Relaxed surfaces of Ca10Bi4O3 (I4/mmm)

Miller indices refer to the conventional cell with roughly a = 4.8 Å, c = 37.7 Å. A slab's termination, or an adsorbate's site, needn't be the most stable one. Unless it was free, the lattice is the bulk crystal's, which may come from another functional.

A (001) slab (4 Bi, 10 Ca and 3 O atoms), relaxed in r2SCAN+rVV10 with the first 7 atoms held:
17
Lattice="4.7519 0 0 0 4.7519 0 0 0 30.726" pbc="T T F"
O 0 0 12.293
Ca 2.376 0 12.436
Ca 0 2.376 12.436
Bi 2.376 2.376 14.723
Ca 0 0 15.225
Ca 2.376 2.376 17.937
Bi 0 0 18.439
Ca 2.376 0 7.212
Ca 0 2.376 7.212
O 0 0 7.615
Ca 0 0 9.878
Bi 2.376 2.376 9.985
Ca 2.376 0 20.753
Ca 0 2.376 20.753
O 2.376 2.376 20.838
Bi 0 0 23.086
Ca 2.376 2.376 23.266

A (110) slab (16 Bi, 40 Ca and 12 O atoms), relaxed in r2SCAN+rVV10:
68
Lattice="6.7202 0 0 -3.3601 18.1416 0 0 0 28.4604" pbc="T T F"
Ca 5.024 0 7.49
Ca 5.115 4.752 7.596
Ca 1.755 13.39 7.596
Ca 0.169 2.378 8.956
Ca 3.529 15.764 8.956
O 6.576 0 9.248
Bi 3.449 7.19 9.167
Bi 0.089 10.952 9.167
Bi 3.424 2.383 9.258
O -0.156 4.663 9.284
O 3.204 13.479 9.284
Bi 0.064 15.759 9.258
Ca 0.043 7.776 9.355
Ca 3.403 10.366 9.355
Ca 1.718 0 10.648
Ca 1.713 4.891 10.567
Ca -1.647 13.251 10.567
Ca 5.049 0 10.888
Ca 5.048 4.867 10.922
Ca 1.687 13.275 10.922
Ca 3.304 2.448 12.529
Ca 3.353 7.646 12.505
Ca -0.007 10.496 12.505
Ca -0.056 15.694 12.529
O 3.305 0 12.58
Bi -0.04 2.4 12.564
O 3.33 4.776 12.576
Bi -0.006 7.188 12.579
Bi 3.355 10.953 12.579
O -0.03 13.366 12.576
Bi 3.32 15.742 12.564
Ca 1.59 0 14.172
Ca 1.618 4.917 14.151
Ca -1.742 13.224 14.151
Ca 4.95 0 14.288
Ca 4.978 4.917 14.31
Ca 1.618 13.224 14.31
O 6.665 0 15.881
Ca -0.056 2.448 15.932
Bi 3.32 2.4 15.897
O -0.03 4.776 15.884
Bi 3.355 7.188 15.881
Bi -0.006 10.953 15.881
O 3.33 13.366 15.884
Bi -0.04 15.742 15.897
Ca 3.304 15.694 15.932
Ca -0.007 7.646 15.955
Ca 3.353 10.496 15.955
Ca 1.687 4.867 17.539
Ca -1.673 13.275 17.539
Ca 1.689 0 17.573
Ca 5.078 0 17.813
Ca 5.073 4.891 17.893
Ca 1.713 13.251 17.893
Ca 3.403 7.776 19.105
Ca 0.043 10.366 19.105
O 3.216 0 19.212
Bi 0.064 2.383 19.202
O 3.204 4.663 19.176
O -0.156 13.479 19.176
Bi 3.424 15.759 19.202
Bi 0.089 7.19 19.293
Bi 3.449 10.952 19.293
Ca 3.529 2.378 19.504
Ca 0.169 15.764 19.504
Ca 1.755 4.752 20.865
Ca -1.605 13.39 20.865
Ca 1.664 0 20.97

A (101) slab (12 Bi, 30 Ca and 9 O atoms), relaxed in r2SCAN+rVV10 with the first 20 atoms held:
51
Lattice="4.7519 0 0 -2.3759 18.2965 0 0 0 28.7928" pbc="T T F"
Ca 2.376 9.413 11.859
Ca 0 12.178 12.222
O 2.376 12.32 12.24
Ca 2.376 14.628 12.542
Ca 0 17.062 12.861
O 2.376 17.062 12.861
Ca 0 1.2 13.18
O 0 3.509 13.482
Ca 2.376 3.65 13.501
Ca 0 6.415 13.863
Bi 0 9.602 14.28
Ca 2.376 11.87 14.577
Bi 0 14.339 14.901
Ca 2.376 16.754 15.217
Bi 2.376 0.872 15.533
Ca 0 3.341 15.857
Bi 2.376 5.609 16.154
Ca 2.376 8.796 16.571
Ca 0 11.561 16.933
O 2.376 11.703 16.952
Ca 0 12.795 7.382
Ca 2.376 15.32 7.495
O 2.376 13.139 7.678
Ca 0 17.762 7.765
Ca 0 1.874 8.134
O 2.376 17.728 8.191
Ca 2.376 4.323 8.412
O 0 4.048 8.839
Ca 0 7.095 9.194
Bi 0 10.245 9.664
Ca 2.376 12.407 9.765
Bi 0 15.02 10.242
Ca 2.376 17.391 10.385
Bi 2.376 1.449 10.859
Ca 0 3.919 11.041
Bi 2.376 6.18 11.438
Ca 2.376 14.038 17.267
O 2.376 16.446 17.562
Ca 0 16.451 17.63
Ca 0 0.572 17.947
O 0 2.887 18.181
Ca 2.376 3.011 18.259
Ca 0 5.653 18.603
Bi 0 9.05 19.018
Ca 2.376 11.446 19.412
Bi 0 13.776 19.535
Ca 2.376 16.114 20.106
Bi 2.376 0.203 20.184
Ca 0 2.673 20.704
Bi 2.376 4.863 20.795
Ca 2.376 7.908 20.855

A (103) slab (24 Bi, 60 Ca and 18 O atoms), relaxed in r2SCAN+rVV10:
102
Lattice="9.5038 0 0 -2.3759 19.4916 0 0 0 28.2883" pbc="T T F"
Ca -0.001 1.239 7.397
Ca -0.014 14.969 7.768
Ca 4.76 14.969 7.768
O 2.365 15.247 8.128
O 7.119 15.182 8.149
Ca 2.373 17.418 8.332
Bi 2.333 3.162 8.455
Bi 7.172 3.162 8.456
Ca -0.001 9.106 8.537
Ca 4.76 9.102 8.525
Ca 7.125 17.327 8.52
Ca 4.754 5.307 9.028
Ca 0.001 5.341 9.072
Bi 0.006 12.036 9.404
Bi 4.737 12.032 9.406
Ca 2.45 0.058 9.47
Ca 7.054 0.057 9.471
O 0.001 0.087 9.656
O 2.376 19.415 9.803
Ca 2.372 14.125 10.029
Ca 7.123 14.061 10.045
Bi 2.387 7.606 10.073
Bi 7.122 7.603 10.079
Ca 4.752 2.237 10.39
Ca 0.002 2.304 10.589
Bi -0.014 16.398 11.089
Bi 4.763 16.398 11.088
O 4.753 4.473 11.356
Ca 2.391 4.629 11.402
Ca 7.116 4.627 11.401
Ca 2.373 10.711 11.385
Ca 7.127 10.698 11.412
O 0.002 4.567 11.458
Ca 2.376 18.56 11.85
Ca 7.128 18.625 11.804
Ca 0.004 7.112 12.44
Ca -0.005 13.188 12.367
Ca 4.752 13.189 12.367
Ca 4.75 7.189 12.462
O 2.373 13.295 12.491
O 7.126 13.295 12.502
Bi 2.387 1.369 12.772
Bi 7.119 1.368 12.772
Ca 2.374 15.455 13.296
Ca 7.127 15.474 13.272
Ca 4.751 3.698 13.619
Ca 0.005 3.75 13.675
Bi -0.016 10.178 13.78
Bi 4.765 10.192 13.787
Ca 0 17.754 14.144
Ca 4.752 17.754 14.144
O 7.128 17.774 14.12
O 2.376 17.734 14.168
Bi 2.392 5.838 14.509
Bi 7.115 5.824 14.501
Ca 2.371 12.267 14.613
Ca 7.128 12.319 14.669
Ca 4.753 0.542 15.016
Ca 0.002 0.562 14.992
Bi -0.011 14.648 15.517
Bi 4.761 14.648 15.516
O 0.003 2.722 15.797
O 4.754 2.721 15.786
Ca 7.129 8.827 15.827
Ca 2.372 8.904 15.848
Ca 2.381 2.829 15.921
Ca 7.127 2.827 15.921
Ca 7.128 16.948 16.438
Ca 2.376 16.882 16.484
O 2.374 11.449 16.83
Ca 0.003 5.305 16.903
Ca 4.753 5.318 16.877
Ca -0.015 11.387 16.886
Ca 4.764 11.389 16.887
O 7.127 11.543 16.933
Bi 0.014 19.11 17.2
Bi 4.741 19.11 17.2
Ca 2.374 13.712 17.699
Ca 7.128 13.779 17.899
Ca 4.757 1.955 18.243
Bi -0.011 8.411 18.215
Bi 4.758 8.413 18.209
Ca 0.004 1.891 18.259
O 7.128 16.093 18.485
O 2.375 15.93 18.632
Ca -0.074 15.959 18.818
Ca 4.826 15.959 18.817
Bi 2.37 3.981 18.884
Bi 7.143 3.984 18.882
Ca 2.375 10.675 19.216
Ca 7.126 10.71 19.26
Ca 2.377 6.911 19.752
Ca 7.12 6.914 19.763
Bi 0.043 12.855 19.833
Bi 4.708 12.854 19.833
Ca 2.378 18.181 19.768
Ca 7.131 18.09 19.956
O 4.76 0.834 20.139
O 0.011 0.769 20.161
Ca 2.39 1.047 20.521
Ca 7.12 1.047 20.52
Ca 2.377 14.778 20.892

A (100) slab (20 Bi, 50 Ca and 15 O atoms), relaxed in r2SCAN+rVV10:
85
Lattice="4.7519 0 0 0 36.2832 0 0 0 24.5238" pbc="T T F"
Ca 2.376 0 7.102
Ca 0 2.421 7.147
Ca 0 33.862 7.147
Ca 2.376 4.876 7.174
Ca 2.376 31.407 7.174
Ca 2.376 18.142 7.281
Ca 2.376 13.198 7.356
Ca 2.376 23.085 7.356
O 0 0 7.517
Bi 0 15.749 7.546
Bi 0 20.535 7.546
O 0 4.636 7.582
Bi 0 11.004 7.574
Bi 0 25.279 7.574
O 0 31.647 7.582
Ca 0 7.905 7.684
Ca 0 28.378 7.684
Ca 0 0 9.755
Ca 0 4.824 9.787
Ca 2.376 10.523 9.819
Ca 0 13.21 9.814
Ca 2.376 15.692 9.796
Ca 0 18.142 9.779
Ca 2.376 20.591 9.796
Ca 0 23.074 9.814
Ca 2.376 25.76 9.819
Ca 0 31.459 9.787
Bi 2.376 2.368 9.875
Bi 2.376 7.15 9.871
O 2.376 13.375 9.89
O 2.376 18.142 9.882
O 2.376 22.908 9.89
Bi 2.376 29.133 9.871
Bi 2.376 33.916 9.875
O 0 0 12.262
Ca 2.376 0 12.262
Ca 0 2.414 12.262
O 0 4.73 12.262
Ca 2.376 4.891 12.262
Ca 0 7.697 12.262
Bi 0 10.971 12.262
Ca 2.376 13.224 12.262
Bi 0 15.755 12.262
Ca 2.376 18.142 12.262
Bi 0 20.528 12.262
Ca 2.376 23.06 12.262
Bi 0 25.312 12.262
Ca 0 28.586 12.262
Ca 2.376 31.392 12.262
O 0 31.553 12.262
Ca 0 33.869 12.262
Bi 2.376 2.368 14.649
O 2.376 13.375 14.634
O 2.376 18.142 14.642
O 2.376 22.908 14.634
Bi 2.376 33.916 14.649
Ca 0 4.824 14.736
Bi 2.376 7.15 14.653
Ca 2.376 10.523 14.704
Ca 0 13.21 14.71
Ca 2.376 15.692 14.728
Ca 0 18.142 14.745
Ca 2.376 20.591 14.728
Ca 0 23.074 14.71
Ca 2.376 25.76 14.704
Bi 2.376 29.133 14.653
Ca 0 31.459 14.736
Ca 0 0 14.769
Ca 0 7.905 16.839
Ca 0 28.378 16.839
O 0 4.636 16.942
O 0 31.647 16.942
O 0 0 17.007
Bi 0 11.004 16.95
Bi 0 15.749 16.978
Bi 0 20.535 16.978
Bi 0 25.279 16.95
Ca 2.376 13.198 17.167
Ca 2.376 18.142 17.242
Ca 2.376 23.085 17.167
Ca 2.376 0 17.422
Ca 0 2.421 17.377
Ca 2.376 4.876 17.35
Ca 2.376 31.407 17.35
Ca 0 33.862 17.377

A (101) slab (24 Bi, 60 Ca and 18 O atoms), relaxed in r2SCAN+rVV10 with the first 42 atoms held:
102
Lattice="4.7519 0 0 0 36.593 0 0 0 29.155" pbc="T T F"
Ca 2.376 15.245 11.903
Ca 0 33.541 11.903
Ca 0 17.679 12.222
O 2.376 17.679 12.222
O 0 35.976 12.222
Ca 2.376 35.976 12.222
Ca 0 1.817 12.541
Ca 2.376 20.114 12.541
O 0 4.126 12.843
O 2.376 22.422 12.843
Ca 2.376 4.267 12.861
Ca 0 22.563 12.861
Ca 0 7.032 13.223
Ca 2.376 25.329 13.223
Bi 0 10.219 13.641
Bi 2.376 28.515 13.641
Ca 2.376 12.487 13.938
Ca 0 30.783 13.938
Bi 0 14.956 14.261
Bi 2.376 33.252 14.261
Ca 2.376 17.371 14.577
Ca 0 35.667 14.577
Bi 2.376 1.489 14.894
Bi 0 19.786 14.894
Ca 0 3.958 15.217
Ca 2.376 22.255 15.217
Bi 2.376 6.226 15.514
Bi 0 24.523 15.514
Ca 2.376 9.413 15.931
Ca 0 27.709 15.931
Ca 0 12.178 16.294
O 2.376 12.32 16.312
Ca 2.376 30.475 16.294
O 0 30.616 16.312
Ca 2.376 14.628 16.614
Ca 0 32.924 16.614
Ca 0 17.062 16.933
O 2.376 17.062 16.933
O 0 35.359 16.933
Ca 2.376 35.359 16.933
Ca 0 1.2 17.252
Ca 2.376 19.497 17.252
Ca 2.376 0.125 7.31
Ca 2.376 21.163 7.374
Ca 0 2.609 7.482
O 0 0.38 7.624
Ca 2.376 5.024 7.83
Ca 0 23.521 7.835
O 0 4.872 8.236
O 2.376 23.209 8.228
Ca 0 7.653 8.632
Ca 2.376 26.071 8.655
Bi 0 10.846 9.018
Bi 2.376 29.209 9.012
Ca 2.376 13.07 9.101
Ca 0 31.403 9.088
Bi 2.376 33.924 9.588
Bi 0 15.591 9.666
Ca 2.376 17.87 9.678
Ca 0 36.25 9.688
Bi 2.376 2.1 10.246
Bi 0 20.374 10.18
Ca 0 4.554 10.433
Ca 2.376 22.856 10.437
Bi 2.376 6.802 10.831
Bi 0 25.125 10.854
Ca 2.376 10.061 11.13
Ca 0 28.394 11.135
Ca 0 12.76 11.512
Ca 2.376 31.081 11.516
O 2.376 12.952 11.64
O 0 31.266 11.628
O 0 3.493 17.515
O 2.376 21.773 17.527
Ca 2.376 3.685 17.643
Ca 0 21.957 17.639
Ca 0 6.384 18.025
Ca 2.376 24.644 18.02
Bi 0 9.643 18.324
Bi 2.376 27.913 18.301
Ca 2.376 11.892 18.721
Ca 0 30.183 18.718
Bi 0 14.345 18.909
Bi 2.376 32.664 18.975
Bi 2.376 0.854 19.489
Ca 2.376 16.789 19.467
Ca 0 35.169 19.477
Bi 0 19.114 19.567
Ca 0 3.375 20.054
Bi 2.376 5.599 20.137
Ca 2.376 21.635 20.067
Bi 0 23.829 20.143
Ca 2.376 8.792 20.523
Ca 0 26.968 20.5
O 2.376 11.573 20.919
O 0 29.83 20.927
Ca 0 11.422 21.325
Ca 2.376 29.518 21.32
O 2.376 16.066 21.531
Ca 2.376 13.836 21.673
Ca 0 16.32 21.845
Ca 0 31.875 21.781

A (103) slab (12 Bi, 30 Ca and 9 O atoms), relaxed in r2SCAN+rVV10 with the first 21 atoms held:
51
Lattice="4.7519 0 0 -2.3759 19.4916 0 0 0 28.7689" pbc="T T F"
Ca 0 7.956 11.933
O 2.376 8.089 11.985
Ca 0 1.967 12.133
Bi 0 15.677 12.413
Ca 2.376 10.256 12.836
Bi 0 4.958 13.308
Ca 2.376 17.994 13.324
Ca 0 12.541 13.734
O 2.376 12.541 13.734
Ca 2.376 7.087 14.144
Bi 2.376 0.632 14.16
Ca 2.376 14.826 14.632
Bi 0 9.405 15.055
Ca 2.376 3.623 15.336
O 2.376 16.993 15.483
Ca 0 17.125 15.535
Ca 2.376 11.672 15.945
Ca 0 6.219 16.356
O 2.376 6.351 16.408
Ca 0 0.23 16.555
Bi 0 13.939 16.836
Ca 0 9.843 7.361
O 2.376 10.065 7.728
Ca 2.376 12.227 8.027
Ca 0 3.844 8.146
Ca 0 0.16 8.776
Bi 0 6.818 8.937
Ca 0 14.476 8.88
O 2.376 14.334 9.361
Ca 2.376 8.892 9.595
Bi 2.376 2.361 9.735
Ca 2.376 16.545 10.102
Bi 0 11.207 10.689
Ca 2.376 5.51 10.911
O 2.376 18.788 11.043
Ca 0 18.888 11.092
Ca 2.376 13.398 11.398
Ca 2.376 8.56 17.315
Bi 0 3.284 17.766
Ca 2.376 16.319 17.918
O 2.376 10.766 18.041
Ca 0 10.8 18.266
Bi 0 18.36 18.503
Ca 2.376 5.539 18.734
Ca 2.376 1.79 19.344
Ca 2.376 13.028 19.303
Bi 0 7.69 19.39
O 2.376 15.17 19.766
Ca 0 15.279 20.271
Ca 2.376 9.851 20.676
Bi 0 12.02 21.175

A (112) slab (16 Bi, 40 Ca and 12 O atoms), relaxed in r2SCAN+rVV10 with the first 24 atoms held:
68
Lattice="6.7202 0 0 0 18.4501 0 0 0 27.7931" pbc="T T F"
Bi 0 9.522 11.491
O 3.36 11.911 11.933
Ca 1.68 3.314 12.049
Ca 5.04 3.314 12.049
Bi 0 14.219 12.361
Ca 3.36 14.2 12.357
O 3.36 16.614 12.804
Bi 0 0.559 13.248
Ca 3.36 0.578 13.251
Ca 1.68 11.465 13.559
Ca 5.04 11.465 13.559
O 3.36 2.867 13.675
Bi 0 5.257 14.118
Ca 3.36 5.75 14.209
Ca 1.68 16.308 14.456
Ca 5.04 16.308 14.456
Ca 0 8.417 14.703
Bi 3.36 8.91 14.794
O 0 11.299 15.237
Ca 1.68 2.702 15.353
Ca 5.04 2.702 15.353
Ca 0 13.588 15.661
Bi 3.36 13.608 15.665
O 0 16.002 16.108
Bi 0 6.474 7.597
Ca 0 13.985 7.626
Ca 3.36 7.115 7.788
Ca 1.573 17.512 7.774
Ca 5.147 17.512 7.774
Ca 0 9.84 8.17
Bi 3.36 10.15 8.226
Ca 1.583 3.878 8.585
Ca 5.137 3.878 8.585
O 0 12.143 8.711
Bi 3.36 14.902 9.005
O 0 17.467 9.546
Bi 3.36 1.157 9.948
Ca 0 1.232 9.981
Ca 1.721 12.104 10.1
Ca 4.999 12.104 10.1
O 0 3.517 10.408
Bi 3.36 5.764 10.827
Ca 0 6.323 10.82
Ca 1.657 16.833 11.028
Ca 5.063 16.833 11.028
Ca 3.36 9.059 11.309
Bi 3.36 18.349 16.449
Ca 0 18.436 16.646
O 0 2.307 16.912
Ca 1.692 10.863 16.917
Ca 5.028 10.863 16.917
Bi 3.36 4.618 17.392
Ca 0 5.115 17.395
Ca 3.36 7.839 17.846
Ca 1.647 15.694 17.967
Ca 5.074 15.694 17.967
Bi 0 8.278 18.109
O 3.36 10.109 18.47
Ca 1.68 2.07 18.871
Ca 5.04 2.07 18.871
Bi 0 12.923 19.001
O 3.36 15.565 19.337
Bi 0 17.823 19.788
O 3.36 1.355 19.868
Ca 1.768 10.233 20.108
Ca 4.952 10.233 20.108
Ca 3.36 13.636 20.243
Ca 3.36 17.733 20.268

A (118) slab (16 Bi, 40 Ca and 12 O atoms), relaxed in r2SCAN+rVV10:
68
Lattice="6.7202 0 0 3.3601 22.5779 0 0 0 25.8195" pbc="T T F"
Ca 0.431 0.692 7.247
Ca 1.813 6.716 7.687
Ca 5.024 6.723 7.679
Bi 3.407 9.484 7.726
Bi 6.789 3.907 7.774
Ca 3.444 3.55 7.857
Ca 6.766 10 8.194
O 6.74 16.705 9.043
O 3.419 5.632 9.063
O 0.033 0.179 9.24
Ca 3.395 12.028 9.557
Ca 5.051 15.637 9.648
Ca 8.436 15.658 9.669
Bi 6.758 12.757 9.776
Ca 6.722 18.65 9.779
Ca 8.362 21.697 10.031
Bi 3.374 18.73 10.129
Ca 5.034 21.639 10.205
Ca 6.736 2.02 10.479
Bi 6.771 7.694 10.484
Ca 1.728 4.911 10.568
Ca 5.087 4.928 10.58
Bi 3.388 2.016 10.655
Ca 3.408 8.14 10.726
O 3.395 14.764 11.228
O 6.746 20.66 11.566
O 6.759 3.94 11.973
Ca 6.766 10.454 12.344
Ca 5.072 13.623 12.431
Ca 8.442 13.627 12.438
Bi 3.401 10.761 12.58
Ca 3.401 16.619 12.664
Bi 6.749 16.632 12.718
Ca 8.442 19.601 12.869
Ca 5.082 19.554 12.951
Bi 3.389 22.523 13.102
Bi 3.401 5.816 13.239
Ca 6.761 22.536 13.155
Ca 1.722 2.95 13.382
Ca 5.072 2.954 13.389
Ca 6.766 6.123 13.476
O 6.759 12.637 13.847
O 3.386 18.495 14.254
O 3.395 1.813 14.592
Ca 3.408 8.437 15.094
Ca 5.087 11.65 15.239
Bi 3.388 14.561 15.164
Bi 6.771 8.883 15.336
Ca 8.449 11.666 15.251
Ca 6.736 14.557 15.341
Ca 8.394 17.516 15.615
Bi 6.734 20.425 15.69
Ca 5.002 17.458 15.788
Bi 6.758 3.82 16.044
Ca 3.362 20.505 16.04
Ca 1.716 0.919 16.15
Ca 5.051 0.94 16.172
Ca 3.395 4.549 16.262
O 6.753 16.398 16.58
O 3.419 10.945 16.756
O 3.38 22.45 16.776
Ca 6.766 6.577 17.626
Bi 6.789 12.67 18.045
Ca 3.444 13.027 17.962
Bi 3.407 7.094 18.094
Ca 1.813 9.861 18.133
Ca 5.024 9.854 18.141
Ca 7.151 15.886 18.572

A (215) slab (24 Bi, 60 Ca and 18 O atoms), relaxed in r2SCAN+rVV10 with the first 38 atoms held:
102
Lattice="10.6256 0 0 -5.3128 18.9035 0 0 0 27.128" pbc="T T F"
Ca 2.125 8.598 11.46
Ca 1.063 0.597 11.589
O 6.375 0.597 11.589
Ca 5.313 11.5 11.718
Bi 9.563 3.233 11.924
Ca 3.188 14.475 11.954
Ca 7.438 5.922 12.244
O 2.125 5.785 12.284
Ca 1.063 17.144 12.279
Ca 4.25 0.896 12.609
Bi 5.313 8.415 12.621
Bi -2.125 12.28 12.596
Ca 2.125 3.551 12.938
O 1.063 14.91 12.933
Ca 6.375 14.774 12.973
Ca 0 6.22 13.264
Bi 4.25 17.462 13.293
Ca -2.125 9.196 13.5
O 2.125 1.195 13.628
Ca 7.438 1.195 13.628
Ca 1.063 12.097 13.757
Bi 5.313 3.831 13.964
Ca -1.063 15.072 13.993
O 8.5 6.382 14.324
Ca 3.188 6.519 14.283
Ca -3.188 17.742 14.318
Ca 0 1.493 14.648
Bi 4.25 12.877 14.636
Bi 1.063 9.013 14.66
Ca 8.5 4.148 14.978
Ca 2.125 15.371 15.013
O -3.188 15.508 14.973
Ca 6.375 6.818 15.303
Bi 0 18.059 15.333
Ca 4.25 9.793 15.539
Ca 3.188 1.792 15.668
O 8.5 1.792 15.668
Ca -3.188 12.694 15.797
Ca 3.898 18.279 7.389
Ca 0.699 13.06 7.636
Bi 7.437 2.081 7.884
O -1.34 17.904 7.876
Ca 3.34 10.208 7.961
Ca -1.187 15.837 7.971
Ca 5.117 4.471 8.244
Ca -3.313 18.544 8.183
Ca 0.013 2.422 8.533
Bi 3.471 7.188 8.547
O -0.174 4.486 8.617
Bi 6.313 11.18 8.568
Ca 4.287 13.677 8.789
Ca 8.485 5.041 9.008
O -1 13.564 9.014
Ca 5.299 0.008 9.159
Bi 2.107 16.211 9.247
Ca 6.343 8.22 9.581
O 5.241 18.834 9.587
Ca -1.22 11.032 9.711
Ca -3.17 13.819 9.805
Ca 1.156 5.462 9.897
Bi 3.143 2.542 9.964
O 6.322 5.087 10.249
Ca 5.326 16.57 10.196
Ca 8.481 0.347 10.503
Bi -1.124 7.844 10.608
Bi 2.103 11.711 10.588
Ca 6.389 2.896 10.872
Ca 0.036 14.177 10.906
O 5.292 14.321 10.901
Ca 4.247 5.649 11.209
Bi -2.137 16.847 11.302
Bi 1.067 4.422 15.982
Ca 5.315 15.641 16.044
O 4.283 6.981 16.337
Ca -1.099 7.121 16.332
Ca 3.133 18.378 16.372
Bi 0.059 13.458 16.65
Bi 7.477 9.594 16.662
Ca 6.389 2.135 17.019
O 3.237 16.158 16.973
Ca 4.312 4.742 17.073
Bi -4.195 18.749 17.286
Ca -2.223 15.856 17.357
Ca 2.138 7.454 17.455
Ca 0.172 10.312 17.534
O 4.17 2.428 17.588
Ca 3.238 13.086 17.65
Ca 9.584 2.275 18.024
Bi 7.508 5.102 18.01
Ca 1.082 16.254 18.238
O -0.047 7.618 18.265
Ca 5.293 7.621 18.477
O -0.886 16.844 18.628
Ca 4.322 0.002 18.653
Bi 3.253 10.126 18.676
Bi 6.099 14.109 18.71
Ca 2.472 2.907 19.04
Ca 4.471 16.847 19.002
Ca 0.076 5.502 19.19
Ca 6.239 11.087 19.299
Bi 7.513 0.211 19.365
Ca -1.782 8.218 19.59

A (1 1 10) slab (20 Bi, 50 Ca and 15 O atoms), relaxed in r2SCAN+rVV10:
85
Lattice="6.7202 0 0 0 24.726 0 0 0 27.3466" pbc="T T F"
Ca 6.16 0.916 7.232
Ca 3.255 3.766 8.097
Bi 6.635 4.032 8.083
Ca 1.688 6.878 8.216
Ca 4.89 6.861 8.238
O 3.353 18.9 8.303
Bi 3.312 9.612 8.63
Ca 6.699 14.675 8.56
Bi 3.335 14.893 8.702
Ca 5.033 17.744 8.755
Ca 1.666 17.76 8.767
O 6.697 0.164 9.129
Ca 3.373 20.792 9.107
Ca 6.671 9.984 9.18
O 3.292 5.649 9.583
Bi 0.002 20.756 9.604
Ca 1.754 23.764 9.71
Ca 5.066 23.662 9.94
O 6.695 16.598 10.306
Ca 3.324 12.117 10.523
Ca 6.718 1.877 10.551
Bi 3.339 1.837 10.677
Ca 4.98 4.755 10.949
Ca 1.629 4.779 10.967
Bi 6.684 12.593 11.098
Bi 6.661 7.494 11.198
O 3.347 22.548 11.206
Ca 3.305 7.924 11.43
Ca 1.696 15.437 11.435
Ca 4.965 15.442 11.438
Ca 6.703 18.366 11.896
Bi 3.336 18.423 12.06
O 6.682 3.597 12.25
Ca 1.661 21.328 12.348
Ca 5.005 21.3 12.385
O 3.325 14.437 12.815
Ca 3.315 24.256 12.888
Bi 6.69 24.229 12.977
Ca 6.67 9.957 13.365
Ca 1.667 2.521 13.515
Ca 4.981 2.513 13.505
Bi 3.316 10.294 13.589
O 6.693 20.16 13.673
Bi 3.316 5.3 13.757
Ca 1.667 13.072 13.832
Ca 4.981 13.08 13.842
Ca 6.67 5.637 13.982
Bi 6.69 16.091 14.37
O 3.325 1.157 14.532
Ca 3.315 16.063 14.459
Ca 1.661 18.991 14.998
Ca 5.005 19.02 14.962
O 6.682 11.996 15.097
Bi 3.336 21.897 15.287
Ca 6.703 21.954 15.451
Ca 1.696 0.157 15.912
Ca 4.965 0.152 15.909
Ca 3.305 7.67 15.917
Bi 6.661 8.099 16.148
O 3.347 17.771 16.141
Bi 6.684 3 16.249
Ca 1.629 10.815 16.38
Ca 4.98 10.839 16.398
Bi 3.339 13.757 16.67
Ca 3.324 3.476 16.823
Ca 6.718 13.717 16.796
O 6.695 23.722 17.041
Ca 5.066 16.657 17.407
Ca 1.754 16.556 17.637
Bi 0.002 19.564 17.743
O 3.292 9.945 17.764
Ca 6.671 5.609 18.167
O 6.697 15.429 18.218
Ca 3.373 19.528 18.239
Bi 3.335 0.7 18.645
Ca 1.666 22.56 18.58
Ca 5.033 22.576 18.592
Bi 3.312 5.982 18.717
Ca 6.699 0.918 18.787
O 3.353 21.419 19.044
Ca 1.688 8.715 19.131
Ca 4.89 8.732 19.109
Ca 3.255 11.827 19.25
Bi 6.635 11.562 19.263
Ca 6.16 14.678 20.115

A (219) slab (24 Bi, 60 Ca and 18 O atoms), relaxed in r2SCAN+rVV10 with the first 40 atoms held:
102
Lattice="10.6256 0 0 -3.1877 20.5078 0 0 0 27.0007" pbc="T T F"
Bi 3.188 12.56 11.425
Ca 8.5 1.103 11.458
O 0 9.91 11.62
Ca 5.313 9.91 11.62
Bi 7.438 7.26 11.816
Ca 2.125 18.716 11.783
Ca 9.563 4.561 12.037
O 4.25 4.687 11.971
Ca 4.25 15.753 12.143
Bi 1.063 2.042 12.164
Ca 6.375 13.073 12.355
Ca 8.5 10.405 12.56
Ca 0 7.738 12.765
Ca 2.125 5.057 12.977
Bi 5.313 18.768 12.957
O 2.125 16.123 13.15
Ca 7.438 16.249 13.083
Ca 4.25 2.094 13.338
Bi -1.063 13.551 13.305
Ca 1.063 10.901 13.5
O 6.375 10.901 13.5
Bi 3.188 8.251 13.696
Ca -2.125 19.707 13.663
Ca 5.313 5.552 13.917
O 0 5.678 13.851
Bi 7.438 3.033 14.044
Ca 0 16.744 14.023
Ca 2.125 14.064 14.235
Ca 4.25 11.396 14.44
Ca 6.375 8.729 14.645
Bi 1.063 19.759 14.837
Ca 8.5 6.048 14.857
O -2.125 17.114 15.03
Ca 3.188 17.24 14.963
Ca 0 3.085 15.218
Bi 5.313 14.542 15.184
O 2.125 11.892 15.38
Ca 7.438 11.892 15.38
Ca 7.438 0.19 15.543
Bi -1.063 9.242 15.576
Bi 1.257 10.421 7.655
Ca 2.898 7.654 7.917
O 3.889 13.262 7.97
Ca 1.842 13.831 8.025
Bi 5.292 5.308 8.118
Ca 3.444 19.554 8.237
Ca 7.31 2.664 8.31
O 8.317 7.795 8.281
Ca 4.164 11.254 8.433
Bi 9.5 0.107 8.451
Ca 6.362 8.388 8.623
Ca 8.521 5.783 8.732
Ca -0.104 3.039 8.994
Ca 5.272 14.343 9.121
Bi 3.22 16.764 9.286
Ca -0.978 8.964 9.359
Bi 7.35 11.532 9.611
O 0.083 14.08 9.572
Ca 1.938 0.091 9.746
O 4.212 8.807 9.764
Ca 3.268 3.65 10.015
Bi 1.03 6.191 10.048
Ca -2.019 14.726 10
Ca 6.365 17.745 10.018
O 8.457 3.603 10.127
Bi 5.204 1.062 10.241
Ca -0.01 12.014 10.258
Ca 2.129 9.437 10.625
Ca 4.287 6.752 10.864
Ca 6.389 4.105 11.089
Ca 1.083 15.301 11.098
Bi -1.1 17.748 11.12
O 6.396 15.163 11.283
O 6.352 6.632 15.712
Ca 6.381 17.748 15.836
Bi 3.228 4.048 15.886
Ca 1.07 6.475 15.865
Ca -2.148 15.063 16.297
Ca -0.01 12.543 16.415
Bi 0.102 0.24 16.749
Ca 2.075 9.738 16.654
O 4.321 18.141 16.862
Ca 6.385 4.126 16.994
Ca 4.204 7.088 16.995
Bi 1.125 15.589 17.026
Ca -1.159 18.171 16.995
O 8.456 12.881 17.129
Ca 3.388 1.182 17.262
O 2.063 7.689 17.42
Bi 5.369 10.269 17.403
Ca 3.138 12.771 17.533
Bi 9.514 5.06 17.73
Ca 7.613 7.677 17.936
Ca 2.225 18.694 18.025
Ca 4.359 16.036 18.109
Bi 6.433 1.171 18.527
Ca 6.675 13.19 18.545
Ca 9.295 2.238 18.749
Ca -1.515 10.702 18.666
Ca 5.419 19.143 18.669
Ca 0.399 7.686 18.974
O 9.132 8.66 19.077
